Relaxed point defects in Mg3V2O8 (R-3m)

Each is one defect in a periodic cell, named by the atoms that it adds and removes. Nearby atoms may have rearranged, and its site needn't be the most stable one. Unless it was free, the lattice is the bulk crystal's, which may come from another functional.

One V vacancy (Mg18O48V11, charge -5), relaxed in r2SCAN:
77
Lattice="-2.9959 1.7297 -9.152 -5.9918 -6.9188 -4.576 -8.9878 5.1891 0" pbc="T T T"
O -9.036 -3.324 -12.659
O -13.533 -0.917 -12.552
O -11.959 -3.451 -12.549
Mg -10.38 -4.298 -11.481
Mg -11.932 -1.691 -11.476
Mg -6.045 -1.768 -11.408
Mg -13.481 0.865 -11.443
O -10.408 -2.509 -10.404
O -7.571 -2.52 -10.261
O -14.912 -0.18 -10.275
O -12.071 -0.044 -10.317
O -6.016 -0.008 -10.335
O -13.43 2.647 -10.333
O -8.939 -0.135 -10.225
O -10.664 2.824 -10.229
V -9.021 -1.725 -9.765
Mg -7.535 -4.384 -9.656
V -12.073 3.53 -9.712
V -11.945 -0.016 -8.57
V -8.899 5.119 -8.596
V -5.958 0.049 -8.521
O -4.537 0.863 -8.064
O -10.308 5.826 -8.079
O -9.11 -1.796 -8.014
O -12.018 -1.642 -7.985
O -13.274 0.819 -7.962
O -10.52 0.804 -7.998
O -8.885 3.525 -7.972
O -7.2 -4.162 -7.881
O -5.893 -1.534 -7.93
O -7.365 0.824 -7.934
O -11.976 3.503 -7.906
Mg -10.519 -2.844 -7.082
Mg -7.489 -2.594 -6.867
Mg -9.017 -0.068 -6.885
Mg -10.449 2.574 -6.946
Mg -11.891 5.287 -6.893
Mg -5.964 -5.121 -6.847
Mg -7.281 2.469 -6.714
Mg -4.461 -2.345 -6.65
O -7.781 -1.027 -5.852
O -9.087 -3.656 -5.802
O -10.695 -0.817 -5.77
O -3.092 1.675 -5.758
O -8.979 1.756 -5.785
O -10.297 4.342 -5.758
O -5.871 -3.392 -5.718
O -13.448 -0.803 -5.734
O -4.357 -0.618 -5.684
O -11.95 1.643 -5.747
O -5.733 1.695 -5.705
O -7.518 4.325 -5.73
V -12.024 0.017 -5.162
V -8.909 5.117 -5.157
V -4.493 0.865 -4.578
Mg -7.444 -0.805 -4.077
V -5.959 -3.463 -3.967
V -9.066 1.802 -3.999
O -7.409 -2.667 -3.47
O -3.254 0.036 -3.451
O -9.054 0.181 -3.457
O -4.631 2.348 -3.472
O -11.897 0.044 -3.414
O -5.896 0.055 -3.398
O -10.458 2.594 -3.426
O -7.679 2.578 -3.398
O -8.996 5.164 -3.371
O -4.571 -2.68 -3.329
Mg -1.705 -0.739 -2.442
Mg -4.599 -0.891 -2.251
Mg -6.084 1.632 -2.262
Mg -7.527 4.345 -2.209
O -6 3.416 -1.25
O -1.622 0.906 -1.222
O -9.091 3.395 -1.184
O -4.451 0.866 -1.092
V -3.03 1.68 -0.636

One V vacancy (Mg18O48V11, charge -4, atomic moments summing to 0.9 μB), loosely relaxed in r2SCAN:
77
Lattice="-2.9959 1.7297 -9.152 -5.9918 -6.9188 -4.576 -8.9878 5.1891 0" pbc="T T T"
O -11.963 -3.45 -12.553
O -9.037 -3.315 -12.648
O -13.526 -0.916 -12.563
Mg -10.365 -4.277 -11.457
Mg -11.925 -1.675 -11.477
Mg -13.484 0.865 -11.452
Mg -6.052 -1.778 -11.404
O -10.414 -2.506 -10.402
O -7.578 -2.529 -10.26
O -14.924 -0.178 -10.275
O -12.081 -0.031 -10.312
O -6.014 -0.001 -10.305
O -13.43 2.646 -10.335
O -10.66 2.807 -10.255
O -8.947 -0.134 -10.197
V -9.025 -1.728 -9.755
Mg -7.529 -4.379 -9.653
V -12.063 3.518 -9.728
V -11.962 0.001 -8.57
V -8.89 5.125 -8.612
V -5.952 0.063 -8.493
O -10.292 5.847 -8.098
O -9.108 -1.795 -8.008
O -12.04 -1.627 -7.993
O -10.53 0.804 -8.002
O -13.292 0.851 -7.958
O -4.536 0.88 -8.008
O -8.893 3.532 -7.979
O -7.22 -4.163 -7.872
O -5.89 -1.521 -7.917
O -7.345 0.851 -7.89
O -11.971 3.501 -7.921
Mg -10.547 -2.785 -7.074
Mg -10.45 2.57 -6.95
Mg -7.496 -2.593 -6.859
Mg -9.017 -0.062 -6.874
Mg -11.857 5.286 -6.949
Mg -5.975 -5.122 -6.847
Mg -13.518 -2.564 -6.791
Mg -4.45 -2.436 -6.731
Mg -7.334 2.534 -6.734
O -7.763 -1.017 -5.853
O -9.114 -3.664 -5.834
O -10.691 -0.843 -5.784
O -11.94 1.638 -5.753
O -8.988 1.764 -5.786
O -10.311 4.35 -5.764
O -5.869 -3.387 -5.713
O -13.449 -0.799 -5.735
O -4.347 -0.646 -5.699
O -3.097 1.621 -5.717
O -7.525 4.34 -5.732
O -5.739 1.751 -5.625
V -12.016 0.008 -5.172
V -8.922 5.121 -5.155
V -4.376 0.699 -4.556
Mg -7.444 -0.802 -4.076
V -5.949 -3.456 -3.962
V -9.081 1.806 -4.002
O -4.689 2.368 -3.581
O -7.399 -2.656 -3.468
O -9.047 0.183 -3.464
O -11.891 0.044 -3.429
O -5.838 0.031 -3.435
O -3.225 0.012 -3.427
O -10.468 2.599 -3.414
O -7.691 2.578 -3.405
O -9.008 5.166 -3.369
O -4.565 -2.662 -3.313
Mg -1.641 -0.79 -2.361
Mg -6.103 1.634 -2.302
Mg -4.613 -0.919 -2.185
O -5.999 3.407 -1.27
O -1.643 0.904 -1.223
O -9.08 3.396 -1.176
O -4.463 0.872 -1.13
V -3.047 1.684 -0.638

One interstitial O atom (Mg18O49V12, charge -2), loosely relaxed in r2SCAN:
79
Lattice="-2.9959 1.7297 -9.152 -5.9918 -6.9188 -4.576 -8.9878 5.1891 0" pbc="T T T"
O -9 -3.3 -12.637
O -11.958 -3.368 -12.462
O -13.6 -0.952 -12.536
Mg -13.482 0.828 -11.455
Mg -10.463 -4.277 -11.423
Mg -7.511 -4.325 -11.435
Mg -6.004 -1.752 -11.424
Mg -10.487 0.855 -11.381
Mg -11.89 -1.738 -11.334
O -7.576 -2.599 -10.45
O -5.979 0.034 -10.457
O -13.373 2.564 -10.414
O -13.568 -2.528 -10.26
O -10.265 -2.504 -10.303
O -14.978 -0.13 -10.294
O -8.983 -0.09 -10.306
O -11.992 -0.016 -10.333
O -10.687 2.666 -10.277
V -14.975 -1.729 -9.702
V -12.102 3.434 -9.655
V -8.821 -1.692 -9.635
V -5.931 0.006 -8.638
V -11.981 -0.035 -8.521
V -9.011 5.166 -8.504
O -7.41 -1.167 -8.389
O -5.142 -1.492 -8.299
O -7.644 -4.36 -7.98
O -13.354 0.81 -7.962
O -10.57 0.753 -7.952
O -4.565 0.957 -7.966
O -7.199 1.118 -8.013
O -9.411 -1.865 -7.883
O -12.126 -1.624 -7.93
O -11.786 3.426 -7.862
O -8.962 3.573 -7.919
O -10.393 5.996 -7.942
Mg -8.735 0.001 -7.235
Mg -6.037 -5.144 -6.856
Mg -7.642 -2.564 -6.929
Mg -3.066 0.019 -6.922
Mg -10.433 2.529 -6.791
Mg -13.402 2.601 -6.818
Mg -7.431 2.634 -6.795
Mg -10.63 -2.639 -6.736
O -6.04 -3.378 -5.852
O -7.349 -0.776 -5.78
O -8.936 1.664 -5.792
O -2.997 1.729 -5.776
O -9.048 -3.6 -5.694
O -10.711 -0.865 -5.655
O -13.475 -0.806 -5.711
O -4.585 -0.782 -5.718
O -11.978 1.601 -5.709
O -5.96 1.643 -5.659
O -10.359 4.379 -5.693
V -12.056 -0.019 -5.137
V -5.984 0.02 -5.149
V -6.026 -3.415 -4.02
V -8.987 1.673 -3.992
V -3.049 1.741 -3.978
O -4.617 -2.633 -3.46
O -10.384 2.494 -3.454
O -7.406 -2.614 -3.409
O -8.973 0.063 -3.421
O -3.019 0.126 -3.423
O -7.625 2.519 -3.382
O -4.463 2.471 -3.376
O -12.001 -0.031 -3.346
O -6.024 -0.006 -3.332
O -9.025 5.205 -3.318
Mg -4.521 -0.859 -2.264
Mg -1.531 -0.859 -2.321
Mg -6.064 1.699 -2.245
Mg -7.583 4.305 -2.214
O -4.438 0.95 -1.151
O -1.645 0.951 -1.174
O -6.093 3.411 -1.16
O -9.07 3.303 -1.132
V -3.034 1.716 -0.536

One interstitial V atom (Mg18O48V13, charge +5), loosely relaxed in r2SCAN:
79
Lattice="-2.9959 1.7297 -9.152 -5.9918 -6.9188 -4.576 -8.9878 5.1891 0" pbc="T T T"
V -14.948 -1.697 -13.144
O -8.965 -3.28 -12.578
O -13.563 -0.907 -12.554
O -11.981 -3.446 -12.469
O -16.338 -0.893 -12.537
Mg -10.493 -4.298 -11.402
Mg -7.491 -4.329 -11.428
Mg -11.992 -1.733 -11.412
Mg -13.479 0.833 -11.441
Mg -10.488 0.857 -11.407
Mg -6.009 -1.789 -11.166
O -11.989 -0.012 -10.373
O -13.34 2.625 -10.36
O -10.412 -2.557 -10.284
O -7.638 -2.576 -10.308
O -15.014 -0.186 -10.265
O -9.017 -0.174 -10.317
O -5.994 0 -10.264
O -10.544 2.626 -10.328
V -11.942 3.432 -9.794
V -9.025 -1.769 -9.697
V -11.995 -0.041 -8.567
V -6.029 0.023 -8.471
O -7.631 -4.433 -8.002
O -11.99 -1.636 -7.978
O -13.387 0.76 -7.96
O -10.617 0.763 -7.951
O -11.981 3.458 -8.007
O -8.967 3.626 -7.95
O -8.998 -1.737 -7.893
O -6.029 -1.594 -7.916
O -7.429 0.831 -7.943
O -4.627 0.83 -7.918
Mg -13.513 2.562 -7.071
Mg -10.443 2.569 -7.085
Mg -11.971 5.233 -7.073
Mg -5.988 -5.185 -6.851
Mg -13.453 -2.581 -6.864
Mg -8.993 -0.003 -6.864
Mg -7.49 2.601 -6.865
Mg -10.487 -2.585 -6.835
Mg -7.516 -2.601 -6.826
O -11.975 -3.45 -5.797
O -5.958 -3.44 -5.762
O -9.02 1.749 -5.774
O -2.995 1.691 -5.762
O -7.581 -5.937 -5.734
O -8.982 -3.544 -5.708
O -7.32 -0.789 -5.666
O -13.34 -0.742 -5.689
O -10.635 -0.731 -5.675
O -5.97 1.542 -5.666
O -7.68 4.384 -5.675
O -4.35 -0.949 -5.626
O -11.989 1.897 -5.639
O -10.634 4.245 -5.64
V -8.973 -5.14 -5.122
V -5.934 -0.035 -5.104
V -11.99 0.075 -5.12
V -9.054 5.156 -5.12
V -2.994 -1.729 -4.526
V -5.938 -3.433 -3.992
V -2.99 1.672 -3.992
V -9.028 1.755 -4.011
O -4.345 -2.516 -3.476
O -2.99 -0.168 -3.478
O -8.993 0.178 -3.454
O -7.643 2.51 -3.454
O -10.626 2.678 -3.497
O -7.31 -2.663 -3.439
O -4.343 2.476 -3.438
O -11.987 0.045 -3.347
O -5.948 -0.025 -3.336
O -9.028 5.169 -3.347
Mg -5.988 1.735 -2.255
Mg -4.55 -0.833 -2.001
Mg -1.454 -0.824 -2.014
O -4.361 0.978 -1.166
O -8.942 3.317 -1.208

One interstitial V atom (Mg18O48V13, charge +4, atomic moments summing to 1 μB), loosely relaxed in r2SCAN:
79
Lattice="-2.9959 1.7297 -9.152 -5.9918 -6.9188 -4.576 -8.9878 5.1891 0" pbc="T T T"
V -14.95 -1.701 -13.143
O -8.959 -3.281 -12.57
O -13.564 -0.909 -12.554
O -11.98 -3.448 -12.468
O -16.34 -0.897 -12.543
Mg -10.488 -4.3 -11.405
Mg -7.491 -4.327 -11.424
Mg -11.987 -1.731 -11.416
Mg -13.48 0.839 -11.436
Mg -10.49 0.861 -11.411
Mg -6.006 -1.775 -11.206
O -11.987 -0.011 -10.373
O -10.406 -2.552 -10.286
O -7.629 -2.567 -10.299
O -15.011 -0.179 -10.271
O -9.012 -0.164 -10.306
O -5.995 0.001 -10.269
O -13.351 2.63 -10.342
O -10.553 2.632 -10.324
V -11.95 3.438 -9.785
V -9.018 -1.762 -9.698
V -11.993 -0.038 -8.567
V -6.023 0.02 -8.478
O -7.628 -4.438 -7.993
O -11.988 -1.635 -7.978
O -13.384 0.764 -7.966
O -10.611 0.766 -7.959
O -11.981 3.458 -7.996
O -8.967 3.62 -7.959
O -8.996 -1.737 -7.892
O -6.025 -1.598 -7.926
O -7.422 0.827 -7.943
O -4.621 0.829 -7.927
Mg -10.445 2.571 -7.06
Mg -13.511 2.565 -7.047
Mg -11.971 5.23 -7.048
Mg -13.459 -2.583 -6.86
Mg -8.989 -0.004 -6.856
Mg -7.487 2.598 -6.857
Mg -5.991 -5.187 -6.848
Mg -10.486 -2.591 -6.84
Mg -7.512 -2.604 -6.829
O -11.976 -3.451 -5.797
O -5.964 -3.445 -5.768
O -9.014 1.745 -5.778
O -2.994 1.699 -5.768
O -7.584 -5.95 -5.724
O -8.983 -3.552 -5.71
O -7.326 -0.793 -5.674
O -13.345 -0.747 -5.696
O -10.63 -0.739 -5.683
O -5.97 1.55 -5.674
O -11.987 1.845 -5.654
O -10.588 4.269 -5.655
O -7.67 4.384 -5.683
O -4.395 -0.923 -5.643
V -8.976 -5.149 -5.122
V -5.94 -0.031 -5.107
V -11.989 0.065 -5.12
V -9.047 5.159 -5.12
V -2.995 -1.73 -4.547
V -5.937 -3.43 -3.992
V -2.992 1.669 -3.992
V -9.035 1.759 -4.007
O -4.39 -2.54 -3.458
O -2.993 -0.117 -3.46
O -10.584 2.653 -3.474
O -7.313 -2.655 -3.429
O -9.005 0.178 -3.441
O -7.649 2.52 -3.441
O -4.35 2.473 -3.429
O -11.987 0.032 -3.343
O -5.962 -0.017 -3.334
O -9.017 5.175 -3.343
Mg -5.991 1.734 -2.26
Mg -1.465 -0.832 -2.054
Mg -4.54 -0.839 -2.042
O -4.367 0.967 -1.155
O -8.952 3.325 -1.19

O in place of one Mg atom (Mg17O49V12, charge +2), loosely relaxed in r2SCAN:
78
Lattice="-2.9959 1.7297 -9.152 -5.9918 -6.9188 -4.576 -8.9878 5.1891 0" pbc="T T T"
V -14.964 -1.712 -13.175
O -11.921 -3.43 -12.564
O -8.97 -3.295 -12.558
O -16.346 -0.874 -12.598
O -13.564 -0.915 -12.607
Mg -13.466 0.854 -11.458
Mg -10.478 -4.327 -11.376
Mg -7.488 -4.332 -11.369
Mg -11.982 -1.703 -11.419
Mg -5.988 -1.724 -11.392
Mg -10.484 0.885 -11.425
O -11.978 0.009 -10.371
O -5.942 0.048 -10.374
O -10.383 -2.523 -10.303
O -7.597 -2.529 -10.311
O -14.964 -0.111 -10.346
O -8.966 -0.122 -10.293
O -13.378 2.638 -10.35
O -10.576 2.652 -10.33
V -11.983 3.444 -9.771
V -8.99 -1.723 -9.718
V -11.966 0.023 -8.566
V -5.966 0.029 -8.576
O -8.959 3.591 -8.054
O -7.732 -4.317 -7.985
O -5.986 -1.594 -8.022
O -10.557 0.803 -7.973
O -7.364 0.834 -8.024
O -13.27 0.886 -8.007
O -4.584 0.861 -8.014
O -11.987 3.471 -7.968
O -9.013 -1.724 -7.904
O -12.065 -1.572 -7.886
Mg -10.457 2.608 -6.953
Mg -10.54 -2.604 -6.942
Mg -7.445 -2.586 -6.938
Mg -4.532 -2.587 -6.948
Mg -8.957 0.019 -6.915
Mg -7.488 2.592 -6.889
Mg -11.977 5.194 -6.895
O -5.994 -5.47 -6.229
O -12.011 -3.433 -5.829
O -7.377 -0.805 -5.759
O -4.6 -0.799 -5.76
O -5.994 1.603 -5.756
O -9.005 1.712 -5.84
O -2.998 1.713 -5.789
O -10.386 4.361 -5.82
O -7.569 4.358 -5.813
O -7.112 -6.071 -5.67
O -8.973 -3.571 -5.686
O -5.991 -3.318 -5.686
O -13.874 -0.895 -5.659
O -10.757 -0.758 -5.689
O -12.032 1.587 -5.702
V -8.982 5.151 -5.252
V -8.859 -5.141 -5.163
V -12.117 0.027 -5.151
V -5.988 0 -5.164
V -9.008 1.676 -4.041
V -3.036 1.735 -3.978
V -5.972 -3.366 -3.905
O -8.999 0.075 -3.461
O -10.415 2.459 -3.457
O -7.608 2.47 -3.47
O -8.994 5.027 -3.513
O -7.39 -2.61 -3.368
O -4.549 -2.609 -3.369
O -12.029 0.019 -3.399
O -4.445 2.528 -3.393
O -5.962 -0.004 -3.346
O -2.943 0.147 -3.293
Mg -10.45 4.22 -2.435
Mg -7.536 4.226 -2.432
Mg -4.469 -0.863 -2.279
Mg -6.022 1.737 -2.323
O -8.988 3.312 -1.227
O -4.238 0.994 -1.107

O in place of one Mg atom (Mg17O49V12, charge -2), loosely relaxed in r2SCAN:
78
Lattice="-2.9959 1.7297 -9.152 -5.9918 -6.9188 -4.576 -8.9878 5.1891 0" pbc="T T T"
V -15.023 -1.69 -13.164
O -13.623 -0.903 -12.585
O -8.983 -3.335 -12.543
O -12.043 -3.409 -12.421
Mg -10.478 -4.302 -11.465
Mg -7.488 -4.315 -11.442
Mg -11.978 -1.708 -11.409
Mg -13.495 0.869 -11.392
O -13.556 -2.533 -10.378
O -11.957 0.009 -10.402
O -5.943 0.028 -10.38
O -10.356 -2.528 -10.294
O -7.559 -2.524 -10.311
O -14.991 -0.088 -10.33
O -8.962 -0.119 -10.306
O -10.583 2.608 -10.33
O -13.39 2.657 -10.325
V -8.955 -1.729 -9.735
V -11.975 3.417 -9.743
V -11.901 0.009 -8.584
V -5.962 0.01 -8.576
O -13.224 0.858 -8.082
O -7.743 -4.317 -8.034
O -11.959 -1.609 -7.986
O -5.977 -1.595 -7.998
O -10.496 0.817 -7.999
O -7.352 0.828 -7.999
O -4.576 0.814 -7.989
O -9.002 3.618 -8.019
O -10.428 6.012 -7.997
O -8.95 -1.726 -7.939
O -11.997 3.455 -7.941
Mg -10.504 -2.555 -6.889
Mg -13.498 -2.449 -6.862
Mg -8.943 0.001 -6.88
Mg -3.002 -0.012 -6.859
Mg -13.487 2.476 -6.861
Mg -10.493 2.589 -6.876
Mg -7.476 -2.679 -6.845
Mg -7.491 2.613 -6.827
O -6.649 -6.266 -5.888
O -12.017 -3.436 -5.812
O -7.372 -0.8 -5.759
O -11.947 1.632 -5.762
O -8.968 1.738 -5.807
O -3.016 1.727 -5.806
O -10.409 4.364 -5.798
O -9.076 -3.486 -5.724
O -5.994 -3.343 -5.697
O -13.133 -0.854 -5.653
O -10.456 -0.791 -5.742
O -4.584 -0.808 -5.745
O -5.978 1.6 -5.746
V -8.987 5.175 -5.252
V -5.977 -0.013 -5.176
V -11.848 0.022 -5.133
V -5.98 -3.44 -3.967
V -8.974 1.731 -4
V -3.055 1.738 -3.988
O -8.933 5.004 -3.559
O -7.398 -2.649 -3.386
O -4.578 -2.63 -3.378
O -5.99 -0.005 -3.372
O -8.976 0.128 -3.419
O -10.385 2.513 -3.434
O -7.583 2.526 -3.436
O -4.457 2.545 -3.408
O -11.947 0.019 -3.319
O -2.978 0.131 -3.341
Mg -10.415 4.32 -2.412
Mg -2.989 -3.442 -2.293
Mg -7.473 -0.88 -2.31
Mg -4.474 -0.829 -2.273
Mg -6.041 1.752 -2.311
O -8.939 3.261 -1.203
O -4.556 0.948 -1.147
O -1.88 0.998 -0.907
V -3.247 1.858 -0.497

O in place of one Mg atom (Mg17O49V12, charge -4), loosely relaxed in r2SCAN:
78
Lattice="-2.9959 1.7297 -9.152 -5.9918 -6.9188 -4.576 -8.9878 5.1891 0" pbc="T T T"
O -8.955 -3.348 -12.595
O -13.61 -0.929 -12.563
Mg -10.452 -4.321 -11.595
Mg -7.518 -4.331 -11.456
Mg -11.98 -1.754 -11.429
Mg -13.497 0.843 -11.338
O -11.918 -0.044 -10.462
O -5.955 0.016 -10.36
O -10.33 -2.594 -10.287
O -7.532 -2.552 -10.326
O -8.977 -0.197 -10.254
O -15.01 -0.122 -10.32
O -10.624 2.619 -10.301
O -13.41 2.676 -10.321
V -8.929 -1.81 -9.687
V -12.011 3.451 -9.72
V -11.67 -0.056 -8.659
V -5.981 0.012 -8.563
V -9.012 5.184 -8.561
O -8.051 -4.278 -8.355
O -12.911 0.906 -8.301
O -11.904 -1.647 -7.96
O -5.985 -1.569 -7.987
O -10.313 0.797 -7.981
O -7.366 0.839 -7.967
O -4.562 0.788 -8.021
O -9.002 3.571 -7.989
O -10.409 5.963 -7.985
O -8.909 -1.783 -7.898
O -12.015 3.425 -7.931
O -6.035 3.469 -7.901
O -5.989 -4.337 -7.226
Mg -7.353 -3.018 -6.956
Mg -10.461 -2.638 -6.874
Mg -13.468 -2.447 -6.902
Mg -13.617 2.182 -6.936
Mg -10.512 2.532 -6.873
Mg -12.024 5.121 -6.872
Mg -8.899 -0.055 -6.831
Mg -7.492 2.593 -6.831
O -3.086 1.674 -5.946
O -8.99 -3.621 -5.797
O -11.975 1.554 -5.786
O -8.978 1.742 -5.762
O -10.409 4.344 -5.781
O -7.586 4.376 -5.764
O -10.473 -0.846 -5.722
O -7.401 -0.732 -5.695
O -4.59 -0.725 -5.714
O -5.984 1.627 -5.745
O -13.189 -0.91 -5.617
O -5.982 -2.963 -5.41
V -9.012 5.165 -5.186
V -11.879 -0.044 -5.127
V -5.995 0.012 -5.147
V -3.301 1.677 -4.132
V -9 1.757 -3.964
V -5.965 -3.348 -3.798
O -8.996 5.03 -3.471
O -9.014 0.149 -3.387
O -3.047 0.115 -3.379
O -7.611 2.548 -3.374
O -4.637 2.523 -3.41
O -10.395 2.553 -3.407
O -7.463 -2.636 -3.289
O -4.497 -2.58 -3.266
O -11.937 -0.007 -3.306
O -6.015 -0.007 -3.32
Mg -7.503 -0.879 -2.337
Mg -4.476 -0.84 -2.257
Mg -1.506 -0.704 -2.303
Mg -6.063 1.725 -2.25
Mg -11.965 1.754 -2.285
O -6.021 3.454 -1.199
O -4.517 0.906 -1.134
O -8.984 3.324 -1.148
O -1.779 0.846 -1.037
V -3.096 1.709 -0.569

O in place of one Mg atom (Mg17O49V12, charge +1, atomic moments summing to 0.9 μB), loosely relaxed in r2SCAN:
78
Lattice="-2.9959 1.7297 -9.152 -5.9918 -6.9188 -4.576 -8.9878 5.1891 0" pbc="T T T"
V -14.967 -1.713 -13.184
O -11.915 -3.429 -12.561
O -8.973 -3.287 -12.554
O -16.349 -0.885 -12.612
O -13.568 -0.915 -12.617
Mg -10.465 -4.317 -11.386
Mg -7.486 -4.334 -11.366
Mg -11.984 -1.7 -11.419
Mg -5.985 -1.721 -11.394
Mg -13.485 0.846 -11.442
Mg -10.49 0.883 -11.43
O -11.98 0.013 -10.369
O -5.935 0.05 -10.376
O -10.375 -2.521 -10.297
O -7.59 -2.523 -10.294
O -14.97 -0.104 -10.34
O -8.961 -0.116 -10.287
O -13.383 2.637 -10.345
O -10.577 2.643 -10.33
V -11.985 3.438 -9.77
V -8.983 -1.719 -9.714
V -11.959 0.014 -8.561
V -5.962 0.031 -8.577
O -8.959 3.586 -8.062
O -7.736 -4.331 -7.968
O -5.985 -1.588 -8.02
O -10.548 0.802 -7.967
O -7.359 0.841 -8.025
O -13.261 0.865 -7.984
O -4.58 0.856 -8.01
O -11.995 3.467 -7.962
O -9.004 -1.724 -7.895
O -12.038 -1.593 -7.922
Mg -10.538 -2.61 -6.949
Mg -7.44 -2.589 -6.922
Mg -4.537 -2.592 -6.935
Mg -8.955 0.023 -6.914
Mg -10.459 2.613 -6.949
Mg -7.486 2.604 -6.884
Mg -11.972 5.193 -6.891
O -5.992 -5.468 -6.217
O -12.012 -3.436 -5.843
O -7.386 -0.783 -5.758
O -4.605 -0.783 -5.757
O -5.991 1.618 -5.758
O -9.007 1.716 -5.84
O -2.997 1.717 -5.791
O -10.391 4.365 -5.829
O -7.564 4.366 -5.824
O -7.137 -6.092 -5.676
O -8.961 -3.571 -5.686
O -5.989 -3.281 -5.673
O -13.845 -0.915 -5.672
O -10.792 -0.767 -5.697
O -12.04 1.59 -5.694
V -8.982 5.164 -5.255
V -8.831 -5.143 -5.162
V -5.992 0.012 -5.165
V -12.145 0.026 -5.147
V -9.016 1.679 -4.038
V -3.037 1.726 -3.976
V -5.975 -3.371 -3.904
O -9.014 0.077 -3.455
O -10.423 2.46 -3.461
O -7.609 2.461 -3.469
O -8.993 5.01 -3.534
O -7.396 -2.61 -3.358
O -4.548 -2.614 -3.356
O -12.035 0.02 -3.393
O -4.449 2.52 -3.391
O -5.968 -0.002 -3.343
O -2.959 0.131 -3.322
Mg -10.446 4.24 -2.446
Mg -7.535 4.244 -2.447
Mg -4.465 -0.865 -2.291
Mg -6.029 1.737 -2.322
O -8.989 3.295 -1.231
O -4.206 0.987 -1.113

O in place of one Mg atom (Mg17O49V12, charge -1, atomic moments summing to 0.9 μB), loosely relaxed in r2SCAN:
78
Lattice="-2.9959 1.7297 -9.152 -5.9918 -6.9188 -4.576 -8.9878 5.1891 0" pbc="T T T"
V -15.002 -1.703 -13.156
O -9.002 -3.347 -12.551
O -13.594 -0.921 -12.584
O -12 -3.438 -12.503
Mg -16.468 0.856 -11.451
Mg -10.465 -4.324 -11.42
Mg -11.982 -1.701 -11.406
Mg -5.999 -1.747 -11.43
Mg -13.484 0.868 -11.389
O -13.551 -2.534 -10.353
O -11.959 0.014 -10.394
O -5.996 -0.008 -10.385
O -10.382 -2.541 -10.308
O -7.592 -2.545 -10.308
O -14.982 -0.102 -10.32
O -8.977 -0.127 -10.307
O -13.378 2.678 -10.316
O -10.595 2.672 -10.33
V -8.981 -1.74 -9.738
V -11.987 3.482 -9.747
V -11.912 0.018 -8.576
V -5.971 -0.002 -8.581
O -13.235 0.867 -8.073
O -7.743 -4.369 -7.998
O -11.978 -1.601 -7.981
O -5.968 -1.608 -8.006
O -10.499 0.817 -8.004
O -7.354 0.827 -8.009
O -4.587 0.818 -7.999
O -8.978 3.602 -8.014
O -10.41 6 -7.995
O -8.956 -1.748 -7.938
O -11.986 3.473 -7.946
Mg -7.427 -2.655 -6.913
Mg -10.522 -2.549 -6.899
Mg -8.95 -0.002 -6.887
Mg -13.461 2.491 -6.861
Mg -10.479 2.59 -6.887
Mg -11.979 5.177 -6.857
Mg -13.521 -2.427 -6.842
Mg -7.495 2.61 -6.822
O -12.006 -3.439 -5.807
O -7.367 -0.793 -5.769
O -11.931 1.63 -5.76
O -5.983 1.616 -5.752
O -8.967 1.731 -5.81
O -3.003 1.721 -5.803
O -10.383 4.376 -5.777
O -6.567 -5.79 -5.677
O -9.021 -3.58 -5.719
O -5.982 -3.277 -5.692
O -10.45 -0.808 -5.739
O -4.59 -0.786 -5.746
O -13.13 -0.84 -5.638
V -5.984 0 -5.174
V -8.978 5.183 -5.2
V -11.83 0.025 -5.127
V -5.988 -3.431 -3.969
V -8.985 1.721 -4.006
V -3.066 1.722 -3.993
O -9.004 5.076 -3.474
O -4.579 -2.651 -3.38
O -7.403 -2.645 -3.389
O -5.998 0.006 -3.357
O -8.972 0.122 -3.416
O -3.044 0.105 -3.372
O -10.411 2.482 -3.445
O -7.617 2.549 -3.433
O -4.455 2.543 -3.396
O -11.941 0.004 -3.312
Mg -10.489 4.244 -2.46
Mg -7.49 -0.859 -2.294
Mg -4.511 -0.896 -2.313
Mg -6.068 1.779 -2.343
O -9.005 3.352 -1.193
O -1.818 0.65 -1.147
O -4.481 0.982 -1.118
V -3.145 1.788 -0.53
